Relaxed structures from a DFT study of the aqueous cleavage of the Si-N bond of Si(NH2)3-N(CH3)SiH3 (a cluster model of SiCN) by water (helped by H3PO4); 3 further explicit waters

They can include metastable forms and fragments. Learned potentials proposed many of the starting structures.

The reactants' complex (1 C, 23 H, 4 N, 8 O, 1 P and 2 Si atoms, singlet), relaxed in B3LYP-D4 in a continuum of water:
39
pbc="F F F"
C -1.812 3.388 0.825
N -0.484 2.863 0.42
Si 0.829 3.984 0.621
Si -0.402 1.269 -0.181
N 1.162 0.722 -0.647
N -0.73 0.145 1.228
N -1.565 0.99 -1.364
O -2.344 -1.975 -1.769
O -0.594 -2.452 0.216
P 0.757 -2.947 -0.266
O 0.605 -4.293 -1.098
O 1.305 -1.927 -1.372
O 1.787 -3.189 0.801
O 1.542 0.612 2.826
O -1.223 -4.132 -3.003
O 3.279 -1.111 1.638
H -2.216 4.087 0.074
H -2.54 2.574 0.953
H -1.745 3.919 1.789
H 0.565 5.227 -0.151
H 2.088 3.366 0.154
H 0.956 4.371 2.051
H 1.892 0.734 0.069
H 1.54 1.147 -1.496
H 0.023 0.25 1.949
H -1.628 0.334 1.686
H -2.2 1.721 -1.672
H -1.872 0.054 -1.639
H -1.755 -2.137 -0.982
H -3.247 -2.121 -1.45
H -0.731 -0.861 0.923
H -0.074 -4.251 -1.841
H 3.681 -0.719 0.848
H 1.225 -0.957 -1.107
H 2.203 -0.01 2.424
H -1.716 -3.336 -2.677
H -0.839 -3.866 -3.853
H 1.541 0.406 3.772
H 2.739 -1.877 1.3

The products' complex (1 C, 23 H, 4 N, 8 O, 1 P and 2 Si atoms, singlet), relaxed in B3LYP-D4 in a continuum of water:
39
pbc="F F F"
C 1.776 -3.054 -0.16
N 1.174 -2.57 -1.411
Si 0.036 -3.55 -2.29
Si 0.996 1.174 -0.506
N 1.476 1.294 1.35
N -0.064 -0.277 -0.182
N 0.533 0.958 -2.416
O -2.702 0.56 -0.717
O -2.419 3.313 3.6
P -1.787 2.497 2.325
O -2.941 1.804 1.615
O -1.073 3.528 1.449
O -0.805 1.536 2.991
O 2.591 0.885 -0.826
O -0.632 -1.064 2.531
O 0.259 2.622 -0.546
H 2.532 -3.843 -0.321
H 0.99 -3.463 0.495
H 2.256 -2.221 0.377
H -1.133 -3.792 -1.409
H -0.363 -2.782 -3.494
H 0.572 -4.874 -2.713
H 1.991 0.469 1.676
H 2.099 2.094 1.505
H 0.276 -1.121 -0.719
H -1.045 -0.068 -0.491
H -0.48 1.023 -2.565
H 0.836 0.076 -2.845
H -2.738 1.231 -1.414
H 0.661 1.418 1.997
H -3.094 3.956 3.332
H 0.945 1.711 -2.978
H -0.157 -0.58 0.81
H -2.792 1.069 0.143
H 2.889 0.751 -1.737
H -0.809 -0.109 2.766
H -1.501 -1.49 2.512
H -0.22 3.002 0.272
H 1.871 -2.115 -2.004

An intermediate (1 C, 23 H, 4 N, 8 O, 1 P and 2 Si atoms, singlet), relaxed in B3LYP-D4 in a continuum of water:
39
pbc="F F F"
C -1.323 -1.906 -2.396
N -0.324 -1.312 -1.503
Si 1.103 -2.202 -1.144
Si -0.607 0.292 -0.739
N 0.589 1.243 -1.982
N -1.784 -0.487 0.623
N -0.791 2.059 0.143
O -1.98 0.797 -1.663
O 1.916 1.867 1.581
P 1.493 0.425 1.637
O 0.79 -0.012 0.31
O 2.857 -0.436 1.638
O 0.654 0.026 2.832
O -1.643 1.484 2.996
O 2.908 2.656 -0.785
O -0.454 -2.445 2.606
H -2.317 -1.99 -1.918
H -1.035 -2.925 -2.696
H -1.452 -1.331 -3.333
H 1.221 -2.75 0.239
H 2.373 -1.478 -1.424
H 1.1 -3.396 -2.04
H 0.941 0.58 -2.676
H 0.082 1.96 -2.507
H -2.617 -0.871 0.171
H -2.114 0.154 1.354
H -1.281 2.716 -0.469
H 0.118 2.473 0.382
H 1.417 1.704 -1.564
H 2.716 -1.392 1.739
H -1.315 2.034 1.027
H 0.147 -2.922 2.013
H -1.33 -1.263 1.123
H -2.258 1.103 3.639
H -0.82 0.936 3.055
H 2.785 3.614 -0.857
H -2.332 0.15 -2.286
H -0.01 -1.571 2.748
H 2.578 2.419 0.122

An intermediate (1 C, 23 H, 4 N, 8 O, 1 P and 2 Si atoms, singlet), relaxed in B3LYP-D4 in a continuum of water:
39
pbc="F F F"
C -0.669 0.857 3.002
N -1.093 -0.228 2.092
Si -2.21 -1.362 2.761
Si -0.738 -0.104 0.396
N -1.554 1.691 0.249
N -1.802 -0.645 -0.849
N 0.166 -1.858 0.346
O 3.863 -1.276 0.139
O 0.757 0.584 0.128
P 1.725 1.365 -0.862
O 3.123 1.271 -0.104
O 1.342 2.811 -0.948
O 1.789 0.606 -2.17
O -1.007 2.977 -2.445
O 2.126 -2.013 -1.852
O -0.655 0.318 -3.373
H -0.42 0.451 3.996
H -1.451 1.626 3.141
H 0.235 1.356 2.622
H -3.517 -0.736 3.11
H -1.662 -1.948 4.014
H -2.45 -2.437 1.769
H -2.54 1.688 0.529
H -1.509 2.088 -0.704
H -2.682 -0.16 -1.017
H -1.919 -1.639 -1.031
H -0.454 -2.662 0.486
H 0.684 -2.027 -0.531
H 3.292 -1.684 -0.558
H 3.441 0.325 0.021
H 0.862 -1.897 1.095
H -1.088 2.375 0.851
H 3.548 -1.651 0.976
H -0.964 2.101 -2.89
H -0.139 3.038 -1.983
H 2.01 -1.053 -2.096
H 2.382 -2.477 -2.662
H 0.277 0.406 -3.059
H -1.099 -0.076 -2.589

An intermediate (1 C, 23 H, 4 N, 8 O, 1 P and 2 Si atoms, singlet), relaxed in B3LYP-D4 in a continuum of water:
39
pbc="F F F"
C -0.113 -1.51 2.47
N -0.593 -0.526 1.476
Si -1.799 0.565 2.09
Si -0.546 -0.928 -0.243
N -1.159 -2.848 0.12
N -2.039 -0.757 -1.151
N 0.889 -1.608 -0.877
O 3.549 0.839 -0.086
O -0.082 0.749 -0.716
P 0.551 1.669 -1.768
O 1.982 1.096 -2.128
O 0.592 3.095 -1.327
O -0.234 1.572 -3.13
O 0.81 3.651 1.308
O 1.771 1.137 1.896
O -1.156 -0.774 -3.776
H -0.877 -2.257 2.749
H 0.199 -0.999 3.395
H 0.767 -2.047 2.085
H -2.145 1.58 1.072
H -1.273 1.234 3.308
H -3.046 -0.149 2.489
H -2.005 -2.88 0.697
H -0.464 -3.427 0.597
H -2.389 0.193 -1.262
H -2.824 -1.378 -0.962
H 1.623 -1.04 -1.287
H 1.124 -2.594 -0.864
H 4.196 1.555 0.003
H 2.628 1.032 -1.341
H 1.444 2.059 1.756
H -1.382 -3.332 -0.755
H 2.923 0.946 0.687
H -0.084 3.762 1.663
H 0.684 3.479 0.339
H -0.523 0.647 -3.435
H 0.993 0.576 1.666
H -1.523 -0.934 -2.856
H -0.468 -1.446 -3.899

An intermediate (1 C, 23 H, 4 N, 8 O, 1 P and 2 Si atoms, singlet), relaxed in B3LYP-D4 in a continuum of water:
39
pbc="F F F"
C 2.641 -1.881 0.979
N 1.387 -1.344 1.563
Si 1.175 -1.756 3.237
Si 0.458 -0.232 0.638
N 2.015 0.798 0.078
N -0.175 1.331 1.427
N -1.253 -1.034 1.148
O -3.437 0.011 -0.456
O 1.852 -0.182 -2.632
P 0.352 -0.054 -2.458
O 0.021 -0.519 -0.911
O -0.149 1.393 -2.54
O -0.47 -1.013 -3.304
O -3.069 -1.137 -2.866
O -1.809 2.232 -0.586
O 1.286 3.275 -1.305
H 2.574 -1.942 -0.116
H 2.815 -2.907 1.342
H 3.524 -1.275 1.244
H 2.387 -1.386 4.011
H 0.954 -3.215 3.409
H 0.007 -1.009 3.761
H 1.795 1.748 -0.281
H 2.469 0.335 -0.724
H -0.823 1.795 0.716
H 0.544 2.021 1.671
H -1.502 -1.006 2.142
H -2.053 -0.621 0.627
H 2.711 0.912 0.821
H -1.248 1.944 -1.357
H -1.236 -2.024 0.886
H 0.777 2.623 -1.863
H -0.733 1.188 2.277
H -2.082 -1.074 -3.051
H -3.362 -0.415 -1.353
H -2.507 1.54 -0.532
H -4.371 -0.046 -0.207
H 2.026 3.563 -1.858
H -3.493 -0.637 -3.578

An intermediate (1 C, 23 H, 4 N, 8 O, 1 P and 2 Si atoms, singlet), relaxed in B3LYP-D4 in a continuum of water:
39
pbc="F F F"
C -0.855 1.361 -3.122
N -0.229 0.348 -2.264
Si 0.635 -0.937 -3.03
Si -0.408 0.312 -0.49
N -1.114 2.16 -0.432
N 1.32 1.072 -0.101
N -2.254 -0.323 -0.582
O -0.739 0.38 1.35
O 1.594 -3.373 -0.471
P 1.209 -2.224 0.437
O 0.17 -1.303 -0.396
O 0.493 -2.697 1.707
O 2.397 -1.299 0.776
O 2.787 -0.435 3.209
O -1.704 -1.692 2.493
O 0.903 1.447 3.022
H -0.765 1.088 -4.183
H -1.937 1.473 -2.925
H -0.393 2.36 -3.016
H 0.772 -0.547 -4.464
H 2.016 -1.126 -2.521
H -0.04 -2.264 -3.037
H -0.53 2.829 -0.943
H -2.058 2.271 -0.815
H 1.929 0.286 0.235
H 1.357 1.805 0.613
H -2.251 -1.346 -0.524
H -2.883 0.011 0.157
H -1.164 2.496 0.534
H -0.868 -2.192 2.181
H -2.696 -0.09 -1.476
H 0.482 1.611 3.879
H 1.744 1.457 -0.948
H 2.636 -0.829 2.292
H -1.18 -0.422 1.806
H -2.448 -2.084 2.011
H -0.092 0.8 2.016
H 1.609 0.759 3.19
H 2.559 -1.141 3.831

An intermediate (1 C, 23 H, 4 N, 8 O, 1 P and 2 Si atoms, singlet), relaxed in B3LYP-D4 in a continuum of water:
39
pbc="F F F"
C 0.251 3.422 -1.644
N 1.068 2.351 -1.025
Si 2.675 2.868 -0.611
Si 0.337 0.871 -0.549
N 1.798 -0.246 -1.194
N -1.316 1.736 0.112
N -0.741 0.045 -1.806
O 0.503 0.141 0.918
O -1.802 -1.999 -0.458
P -2.384 -1.841 0.949
O -3.971 -1.575 0.644
O -1.86 -0.591 1.665
O -2.281 -3.096 1.797
O 0.756 -2.974 -0.787
O -0.138 -3.398 3.341
O 1.774 -2.255 1.717
H 0.881 4.043 -2.301
H -0.544 3.005 -2.28
H -0.211 4.087 -0.895
H 2.617 4.099 0.219
H 3.342 1.788 0.153
H 3.463 3.18 -1.831
H 1.52 -1.249 -1.167
H 2.104 -0.036 -2.149
H -1.073 2.474 0.781
H -1.943 2.167 -0.574
H -0.245 -0.356 -2.61
H -1.473 0.647 -2.197
H 2.629 -0.18 -0.597
H -0.369 -0.141 1.35
H -1.243 -0.775 -1.312
H -4.497 -1.477 1.454
H -1.862 1.032 0.642
H -0.187 -2.707 -0.654
H 1.152 -2.885 0.109
H -0.303 -2.907 4.16
H -0.963 -3.268 2.788
H 1.116 -2.636 2.348
H 1.421 -1.368 1.494

An intermediate (1 C, 23 H, 4 N, 8 O, 1 P and 2 Si atoms, singlet), relaxed in B3LYP-D4 in a continuum of water:
39
pbc="F F F"
C 0.38 3.196 -2.109
N 1.023 2.271 -1.153
Si 2.38 2.924 -0.305
Si 0.192 0.813 -0.712
N 1.738 -0.348 -1.016
N -1.523 1.795 -0.302
N -0.718 -0.098 -1.894
O 0.253 0.363 0.889
O -2.527 -1.742 -0.68
P -2.364 -1.914 0.896
O -3.788 -2.528 1.314
O -2.152 -0.571 1.546
O -1.352 -2.988 1.199
O 0.873 -3.067 -0.412
O 0.337 -3.051 3.307
O 2.092 -1.04 2.437
H 1.143 3.725 -2.704
H -0.256 2.648 -2.821
H -0.244 3.959 -1.611
H 2.005 4.086 0.549
H 2.962 1.869 0.557
H 3.405 3.408 -1.268
H 1.487 -1.34 -0.834
H 2.109 -0.285 -1.968
H -1.337 2.58 0.329
H -2.025 2.181 -1.107
H -0.202 -0.687 -2.548
H -1.432 0.404 -2.421
H 2.515 -0.135 -0.385
H -0.613 0.081 1.287
H -1.819 -1.158 -1.117
H -4.526 -1.9 1.241
H -2.176 1.173 0.191
H 1.554 -3.506 0.118
H 0.077 -3.042 0.175
H -0.138 -2.79 4.109
H -0.338 -3.011 2.582
H 1.513 -1.755 2.783
H 1.494 -0.519 1.858

An intermediate (1 C, 23 H, 4 N, 8 O, 1 P and 2 Si atoms, singlet), relaxed in B3LYP-D4 in a continuum of water:
39
pbc="F F F"
C -0.15 0.952 -3.166
N 0.396 0.165 -2.017
Si 1.834 -0.862 -2.451
Si 0.684 1.129 -0.311
N 1.504 2.405 -1.052
N -1.159 1.187 -0.059
N 0.776 2.029 1.433
O -1.517 -1.849 -1.187
O -0.056 -1.792 3.676
P -0.998 -1.492 2.388
O -2.273 -2.281 2.607
O -0.202 -1.982 1.157
O -1.212 0.023 2.332
O 2.325 -0.558 3.002
O -3.867 -1.747 0.426
O 1.386 -0.211 0.329
H -0.578 0.274 -3.916
H 0.643 1.544 -3.641
H -0.935 1.636 -2.816
H 1.733 -1.089 -3.911
H 1.738 -2.141 -1.729
H 3.068 -0.117 -2.143
H 1.75 2.453 -2.035
H 1.87 3.201 -0.538
H -1.349 0.705 0.881
H -1.513 2.148 0.016
H 0.259 1.453 2.118
H 0.387 2.977 1.472
H -1.016 -1.998 -0.342
H -2.427 -1.706 -0.852
H 0.84 -1.387 3.544
H 1.742 2.093 1.768
H -1.74 0.716 -0.758
H 3.101 -1.137 3.019
H 2.148 -0.398 2.049
H -4.277 -0.887 0.6
H -3.338 -1.945 1.243
H 0.762 -0.98 0.638
H -0.342 -0.532 -1.773
